Relaxed surfaces of ZnGa2O4 (Fd-3m)

Miller indices refer to the conventional cell with roughly a = 8.3 Å. A slab's termination, or an adsorbate's site, needn't be the most stable one. Unless it was free, the lattice is the bulk crystal's, which may come from another functional.

A (111) slab with Ga2O2 beyond the crystal's formula (Ga22O42Zn10), relaxed in r2SCAN:
74
Lattice="5.889 0 0 0 10.2 0 0 0 27.1629" pbc="T T F"
Zn 4.417 6.021 7.304
O 4.417 7.887 7.635
O 0.072 5.012 7.665
O 2.872 5.012 7.665
O 1.472 7.708 7.727
O 4.417 2.571 7.815
Ga 1.472 5.943 8.514
Ga 2.952 8.386 8.732
Ga 5.882 8.386 8.732
Ga 4.417 0.976 8.848
Ga 3.054 3.547 8.808
Ga 5.78 3.547 8.808
O 1.472 4.157 9.717
O 4.417 9.428 9.688
O 1.472 9.231 9.826
O 3.051 1.832 9.923
O 5.782 1.832 9.923
O 0.139 6.861 9.922
O 2.806 6.861 9.922
O 4.417 4.151 10.048
Zn 1.472 0.848 10.561
Zn 4.417 6.028 10.638
Ga 1.472 7.617 11.135
Ga 4.417 2.578 11.226
Zn 1.472 4.24 11.731
Zn 4.417 9.356 11.734
O 4.417 1.011 12.417
O 1.472 6.088 12.424
O 0.135 8.417 12.392
O 2.81 8.417 12.392
O 1.472 0.859 12.54
O 3.073 3.332 12.463
O 5.761 3.332 12.463
O 4.417 5.949 12.59
Ga 1.472 9.348 13.534
Ga 0 1.7 13.581
Ga 2.944 1.7 13.581
Ga 4.417 4.252 13.629
Ga 0 6.8 13.581
Ga 2.944 6.8 13.581
O 4.417 2.541 14.623
O 1.472 7.651 14.573
O 0.128 0.068 14.7
O 2.816 0.068 14.7
O 1.472 2.389 14.745
O 4.417 7.512 14.738
O 3.079 5.183 14.771
O 5.754 5.183 14.771
Zn 1.472 4.244 15.428
Zn 4.417 9.36 15.432
Ga 1.472 0.822 15.937
Ga 4.417 5.983 16.028
Zn 1.472 7.572 16.525
Zn 4.417 2.552 16.602
O 1.472 9.449 17.115
O 0.107 1.568 17.24
O 2.838 1.568 17.24
O 3.083 6.739 17.241
O 5.75 6.739 17.241
O 4.417 4.369 17.337
O 4.417 9.444 17.446
O 1.472 4.172 17.475
Ga 1.472 2.424 18.315
Ga 0.007 5.214 18.431
Ga 2.937 5.214 18.431
Ga 0.109 10.053 18.355
Ga 2.835 10.053 18.355
Ga 4.417 7.657 18.649
O 1.472 0.829 19.348
O 4.417 5.892 19.436
O 1.472 5.713 19.528
O 3.017 8.588 19.498
O 5.817 8.588 19.498
Zn 1.472 7.579 19.859

A (111) slab with Ga2O2 beyond the crystal's formula (Ga22O42Zn10, net moment 1.9 μB), relaxed in r2SCAN:
74
Lattice="5.889 0 0 0 10.2 0 0 0 27.1629" pbc="T T F"
Zn 4.417 6.043 7.322
O 0.078 5.049 7.682
O 2.867 5.049 7.682
O 4.417 7.904 7.659
O 4.417 2.655 7.809
O 1.472 7.75 7.754
Ga 1.472 5.979 8.528
Ga 4.417 0.978 8.765
Ga 3.06 3.576 8.817
Ga 5.773 3.576 8.817
Ga 2.961 8.411 8.765
Ga 5.872 8.411 8.765
O 1.472 4.16 9.721
O 4.417 9.408 9.74
O 3.057 1.835 9.894
O 5.776 1.835 9.894
O 0.142 6.872 9.936
O 2.803 6.872 9.936
O 1.472 9.248 9.852
O 4.417 4.165 10.068
Zn 1.472 0.877 10.558
Zn 4.417 6.04 10.643
Ga 1.472 7.629 11.149
Ga 4.417 2.557 11.205
Zn 1.472 4.239 11.734
Zn 4.417 9.355 11.746
O 4.417 1.01 12.417
O 1.472 6.088 12.426
O 0.136 8.421 12.405
O 2.809 8.421 12.405
O 1.472 0.861 12.54
O 3.074 3.324 12.454
O 5.76 3.324 12.454
O 4.417 5.952 12.589
Ga 1.472 9.354 13.548
Ga 0 1.7 13.581
Ga 2.944 1.7 13.581
Ga 4.417 4.247 13.615
Ga 0 6.8 13.581
Ga 2.944 6.8 13.581
O 4.417 2.539 14.623
O 1.472 7.648 14.574
O 0.129 0.076 14.709
O 2.815 0.076 14.709
O 1.472 2.39 14.746
O 4.417 7.512 14.737
O 3.08 5.179 14.758
O 5.753 5.179 14.758
Zn 1.472 4.245 15.417
Zn 4.417 9.361 15.429
Ga 1.472 0.843 15.958
Ga 4.417 5.971 16.014
Zn 1.472 7.56 16.52
Zn 4.417 2.523 16.605
O 1.472 9.435 17.095
O 3.086 6.728 17.227
O 5.747 6.728 17.227
O 0.113 1.565 17.269
O 2.832 1.565 17.269
O 4.417 4.352 17.311
O 1.472 4.192 17.423
O 4.417 9.441 17.442
Ga 0.116 10.025 18.346
Ga 2.829 10.025 18.346
Ga 1.472 2.422 18.398
Ga 0.017 5.189 18.398
Ga 2.928 5.189 18.398
Ga 4.417 7.621 18.635
O 1.472 0.746 19.354
O 4.417 5.85 19.409
O 1.472 5.696 19.503
O 3.022 8.551 19.481
O 5.811 8.551 19.481
Zn 1.472 7.557 19.841

A (111) slab with Ga2O4 beyond the crystal's formula (Ga22O44Zn10), relaxed in r2SCAN:
76
Lattice="5.889 0 0 0 10.2 0 0 0 27.1629" pbc="T T F"
Zn 4.386 5.977 7.339
O 2.985 0.04 7.744
O 0.048 4.995 7.699
O 2.818 5.012 7.677
O 1.343 7.682 7.743
O 4.388 7.81 7.675
O 4.347 2.606 7.855
Ga 2.84 8.559 8.531
Ga 1.444 5.962 8.578
Ga 4.17 0.957 8.811
Ga 5.727 3.517 8.839
Ga 3.009 3.558 8.846
Ga 5.803 8.347 8.821
O 1.427 4.156 9.736
O 4.518 9.457 9.729
O 5.702 1.811 9.876
O 2.78 6.9 9.868
O 1.42 9.207 9.884
O 2.97 1.87 10.002
O 0.114 6.824 9.974
O 4.375 4.164 10.072
Zn 1.378 0.839 10.551
Zn 4.346 6.049 10.64
Ga 1.498 7.634 11.128
Ga 4.394 2.562 11.226
Zn 4.435 9.356 11.718
Zn 1.462 4.24 11.753
O 4.414 1.008 12.423
O 1.482 6.093 12.421
O 0.141 8.414 12.41
O 2.826 8.421 12.39
O 1.46 0.859 12.537
O 3.066 3.335 12.48
O 5.75 3.325 12.45
O 4.409 5.95 12.591
Ga 1.478 9.349 13.534
Ga 0 1.7 13.581
Ga 2.944 1.7 13.581
Ga 4.411 4.251 13.629
Ga 0 6.8 13.581
Ga 2.944 6.8 13.581
O 4.429 2.541 14.626
O 1.48 7.65 14.572
O 0.139 0.075 14.713
O 2.823 0.065 14.683
O 1.475 2.392 14.74
O 4.407 7.507 14.742
O 3.063 5.179 14.773
O 5.748 5.186 14.753
Zn 1.454 4.244 15.445
Zn 4.427 9.36 15.41
Ga 1.495 0.838 15.937
Ga 4.391 5.966 16.035
Zn 1.543 7.551 16.523
Zn 4.511 2.561 16.611
O 1.514 9.436 17.091
O 2.919 1.53 17.161
O 5.775 6.776 17.189
O 0.187 1.589 17.287
O 4.469 4.393 17.279
O 3.109 6.7 17.295
O 1.371 4.143 17.434
O 4.462 9.444 17.427
Ga 0.086 5.253 18.342
Ga 2.88 10.042 18.316
Ga 0.162 10.083 18.324
Ga 1.719 2.443 18.352
Ga 3.049 5.041 18.632
Ga 4.445 7.638 18.585
O 1.542 0.794 19.308
O 2.904 3.36 19.419
O 4.546 5.918 19.42
O 1.501 5.79 19.488
O 3.071 8.588 19.486
O 5.841 8.605 19.464
Zn 1.503 7.623 19.824

A (111) slab with Ga2O4 beyond the crystal's formula (Ga22O44Zn10, net moment 2 μB), relaxed in r2SCAN:
76
Lattice="5.889 0 0 0 10.2 0 0 0 27.1629" pbc="T T F"
Zn 4.397 5.995 7.333
O 4.4 7.855 7.64
O 0.042 4.972 7.69
O 2.839 4.998 7.675
O 1.375 7.657 7.726
O 2.82 0.078 7.823
O 4.356 2.548 7.857
Ga 1.443 5.928 8.533
Ga 2.872 8.47 8.579
Ga 5.732 3.511 8.829
Ga 3.019 3.553 8.832
Ga 5.83 8.333 8.784
Ga 4.2 0.961 8.88
O 1.435 4.142 9.73
O 4.505 9.453 9.692
O 1.438 9.218 9.848
O 5.71 1.812 9.904
O 2.794 6.896 9.876
O 2.969 1.858 10.009
O 0.121 6.829 9.962
O 4.379 4.152 10.067
Zn 1.378 0.834 10.571
Zn 4.364 6.039 10.638
Ga 1.495 7.62 11.121
Ga 4.396 2.577 11.238
Zn 1.463 4.24 11.742
Zn 4.433 9.355 11.713
O 4.414 1.008 12.419
O 1.481 6.091 12.424
O 0.142 8.415 12.394
O 2.823 8.42 12.38
O 1.461 0.86 12.542
O 3.065 3.338 12.483
O 5.753 3.33 12.459
O 4.411 5.948 12.593
Ga 1.477 9.345 13.525
Ga 0 1.7 13.581
Ga 2.944 1.7 13.581
Ga 4.412 4.255 13.637
Ga 0 6.8 13.581
Ga 2.944 6.8 13.581
O 4.428 2.541 14.621
O 1.478 7.652 14.57
O 0.136 0.07 14.704
O 2.824 0.062 14.68
O 1.475 2.392 14.744
O 4.408 7.51 14.739
O 3.066 5.18 14.783
O 5.747 5.185 14.769
Zn 4.426 9.36 15.421
Zn 1.456 4.245 15.45
Ga 1.493 0.823 15.925
Ga 4.394 5.98 16.042
Zn 1.525 7.561 16.525
Zn 4.511 2.566 16.592
O 1.51 9.449 17.096
O 2.92 1.542 17.154
O 5.768 6.771 17.201
O 0.179 1.588 17.259
O 4.451 4.382 17.315
O 3.095 6.704 17.287
O 4.454 9.458 17.433
O 1.384 4.147 17.471
Ga 1.689 2.439 18.283
Ga 2.87 10.047 18.331
Ga 0.157 10.089 18.334
Ga 0.059 5.267 18.379
Ga 3.017 5.13 18.584
Ga 4.446 7.673 18.63
O 1.533 0.852 19.306
O 3.069 3.322 19.34
O 4.514 5.943 19.437
O 1.489 5.745 19.523
O 3.05 8.602 19.488
O 5.847 8.628 19.473
Zn 1.492 7.605 19.83

A (111) slab with Zn2O2 beyond the crystal's formula (Ga16O34Zn10), relaxed in r2SCAN:
60
Lattice="5.889 0 0 0 10.2 0 0 0 26.0724" pbc="T T F"
O 4.417 3.703 6.907
Zn 4.417 5.192 7.925
Ga 4.417 2.6 8.32
Zn 4.417 9.343 9.202
O 4.417 1.055 9.304
Zn 1.472 4.248 9.41
O 3.104 3.327 9.518
O 5.729 3.327 9.518
O 1.472 6.057 9.532
O 0.09 8.464 9.514
O 2.854 8.464 9.514
O 1.472 0.922 9.628
O 4.417 5.942 9.561
Ga 1.472 9.362 10.44
Ga 0.042 6.871 10.541
Ga 2.903 6.871 10.541
Ga 0.041 1.666 10.661
Ga 2.903 1.666 10.661
Ga 4.417 4.236 10.784
O 1.472 7.671 11.629
O 4.417 2.497 11.652
O 0.123 0.088 11.78
O 2.822 0.088 11.78
O 1.472 2.442 11.805
O 3.074 5.172 11.78
O 5.759 5.172 11.78
O 4.417 7.46 11.76
Zn 4.417 9.329 12.41
Zn 1.472 4.279 12.531
Ga 1.472 0.85 13.036
Ga 4.417 5.95 13.036
Zn 1.472 7.621 13.542
Zn 4.417 2.571 13.663
O 0.123 1.612 14.292
O 2.822 1.612 14.292
O 4.417 4.44 14.312
O 3.074 6.728 14.292
O 5.759 6.728 14.292
O 1.472 9.459 14.268
O 1.472 4.229 14.443
O 4.417 9.403 14.42
Ga 4.417 7.664 15.288
Ga 0.041 0.034 15.411
Ga 2.903 0.034 15.411
Ga 0.042 5.029 15.532
Ga 2.903 5.029 15.532
Ga 1.472 2.538 15.633
O 1.472 0.778 16.444
O 1.472 5.843 16.54
O 4.417 5.958 16.511
O 0.09 3.436 16.559
O 2.854 3.436 16.559
O 3.104 8.573 16.555
O 5.729 8.573 16.555
Zn 1.472 7.652 16.663
O 4.417 0.645 16.769
Zn 4.417 2.557 16.87
Ga 4.417 9.3 17.753
Zn 4.417 6.708 18.147
O 4.417 8.198 19.165

A (111) slab with ZnO2 beyond the crystal's formula (Ga22O46Zn12, net moment 2 μB), relaxed in r2SCAN:
80
Lattice="5.889 0 0 0 10.2 0 0 0 27.1629" pbc="T T F"
Zn 4.417 5.954 7.413
Zn 1.472 0.859 7.464
O 3.078 0.016 7.731
O 5.755 0.016 7.731
O 0.071 4.982 7.737
O 2.873 4.982 7.737
O 1.472 7.671 7.72
O 4.417 7.766 7.661
O 1.472 2.681 7.813
Ga 1.472 6.004 8.622
Ga 0.007 8.482 8.641
Ga 2.938 8.482 8.641
Ga 4.417 0.669 8.896
Ga 0.121 3.51 8.905
Ga 2.823 3.51 8.905
O 4.417 9.264 9.849
O 3.118 1.809 9.872
O 5.715 1.809 9.872
O 4.417 4.057 9.891
O 1.472 4.314 9.95
O 0.141 6.872 9.908
O 2.803 6.872 9.908
O 1.472 9.207 9.912
Zn 1.472 0.825 10.564
Zn 4.417 6.012 10.569
Ga 1.472 7.648 11.12
Ga 4.417 2.551 11.191
Zn 4.417 9.311 11.788
Zn 1.472 4.282 11.894
O 4.417 1.002 12.424
O 3.089 3.313 12.447
O 5.744 3.313 12.447
O 0.142 8.42 12.439
O 2.802 8.42 12.439
O 1.472 0.869 12.527
O 4.417 5.935 12.532
O 1.472 6.129 12.458
Ga 0 1.7 13.581
Ga 2.944 1.7 13.581
Ga 4.417 4.26 13.604
Ga 0 6.8 13.581
Ga 2.944 6.8 13.581
Ga 1.472 9.34 13.559
O 4.417 2.531 14.636
O 1.472 7.665 14.631
O 0.145 0.087 14.716
O 2.8 0.087 14.716
O 1.472 2.398 14.739
O 3.087 5.18 14.724
O 5.747 5.18 14.724
O 4.417 7.471 14.705
Zn 4.417 9.318 15.269
Zn 1.472 4.289 15.375
Ga 1.472 0.849 15.972
Ga 4.417 5.952 16.043
Zn 4.417 2.575 16.599
Zn 1.472 7.588 16.594
O 4.417 9.286 17.213
O 0.174 1.591 17.291
O 2.771 1.591 17.291
O 1.472 4.336 17.314
O 4.417 4.393 17.251
O 3.086 6.728 17.255
O 5.748 6.728 17.255
O 1.472 9.543 17.272
Ga 1.472 2.731 18.267
Ga 3.066 10.09 18.258
Ga 5.768 10.09 18.258
Ga 2.951 5.118 18.522
Ga 5.882 5.118 18.522
Ga 4.417 7.596 18.541
O 4.417 0.719 19.35
O 0.134 3.384 19.432
O 2.811 3.384 19.432
O 4.417 5.929 19.443
O 3.016 8.619 19.426
O 5.818 8.619 19.426
O 1.472 5.834 19.502
Zn 4.417 2.541 19.699
Zn 1.472 7.646 19.75

A (111) slab with Ga beyond the crystal's formula (Ga13O24Zn6, net moment 1 μB), relaxed in r2SCAN:
43
Lattice="5.889 0 0 -2.9445 5.1 0 0 0 28.365" pbc="T T F"
Ga 1.472 2.55 6.876
Zn -1.472 4.25 7.946
O 1.472 1.016 8.173
O 0.144 3.317 8.173
O 2.8 3.317 8.173
O 4.417 0.85 8.389
Ga -0.024 1.686 9.345
Ga 2.969 1.686 9.345
Ga 1.472 4.278 9.345
O 1.472 2.55 10.353
O 3.063 0.068 10.527
O 5.771 0.068 10.527
O 4.417 2.414 10.527
Zn -1.472 4.25 11.22
Ga 4.417 0.85 11.771
Zn 1.472 2.55 12.341
O -0.134 1.623 13.027
O 3.078 1.623 13.027
O 1.472 4.404 13.027
O -1.472 4.25 13.168
Ga 0 0 14.183
Ga 2.944 0 14.183
Ga -1.472 2.55 14.183
O 4.417 0.85 15.197
O 1.472 0.696 15.338
O -0.134 3.477 15.338
O 3.078 3.477 15.338
Zn 1.472 2.55 16.024
Ga -1.472 4.25 16.594
Zn 4.417 0.85 17.146
O -1.472 2.686 17.838
O -2.826 5.032 17.838
O -0.118 5.032 17.838
O 1.472 2.55 18.012
Ga 1.472 0.822 19.02
Ga -0.024 3.414 19.02
Ga 2.969 3.414 19.02
O -1.472 4.25 19.976
O 0.144 1.783 20.192
O 2.8 1.783 20.192
O 1.472 4.084 20.192
Zn 4.417 0.85 20.419
Ga 1.472 2.55 21.489

A (111) slab with Ga2Zn2 beyond the crystal's formula (Ga18O32Zn10), relaxed in r2SCAN:
60
Lattice="5.889 0 0 0 10.2 0 0 0 24.7588" pbc="T T F"
Zn 1.472 1.578 7.072
Ga 1.472 7.658 7.299
Ga 4.417 2.415 7.46
Zn 1.472 4.266 8.545
Zn 4.417 9.313 8.587
O 3.094 3.293 8.789
O 5.739 3.293 8.789
O 1.472 6.111 8.788
O 0.151 8.434 8.806
O 2.793 8.434 8.806
O 1.472 0.889 8.944
O 4.417 0.993 8.855
O 4.417 5.947 8.975
Ga 4.417 4.296 9.937
Ga 2.96 6.785 9.914
Ga 5.874 6.785 9.914
Ga 1.472 9.332 9.939
Ga 2.946 1.711 10.008
Ga 5.887 1.711 10.008
O 4.417 2.565 10.992
O 1.472 7.641 10.959
O 0.135 0.08 11.118
O 2.81 0.08 11.118
O 1.472 2.414 11.135
O 3.066 5.165 11.128
O 5.768 5.165 11.128
O 4.417 7.503 11.123
Zn 4.417 9.326 11.804
Zn 1.472 4.282 11.854
Ga 1.472 0.85 12.379
Ga 4.417 5.95 12.379
Zn 1.472 7.618 12.905
Zn 4.417 2.574 12.954
O 0.135 1.62 13.641
O 2.81 1.62 13.641
O 4.417 4.397 13.635
O 3.066 6.735 13.631
O 5.768 6.735 13.631
O 1.472 9.486 13.624
O 1.472 4.259 13.8
O 4.417 9.335 13.767
Ga 1.472 2.568 14.82
Ga 2.96 5.115 14.845
Ga 5.874 5.115 14.845
Ga 4.417 7.604 14.822
Ga 2.946 10.189 14.751
Ga 5.887 10.189 14.751
O 1.472 0.811 15.814
O 4.417 5.953 15.784
O 4.417 0.707 15.904
O 0.151 3.466 15.953
O 2.793 3.466 15.953
O 1.472 5.79 15.971
O 3.094 8.607 15.97
O 5.739 8.607 15.97
Zn 4.417 2.587 16.172
Zn 1.472 7.634 16.214
Ga 4.417 9.485 17.299
Ga 1.472 4.242 17.46
Zn 1.472 0.122 17.687
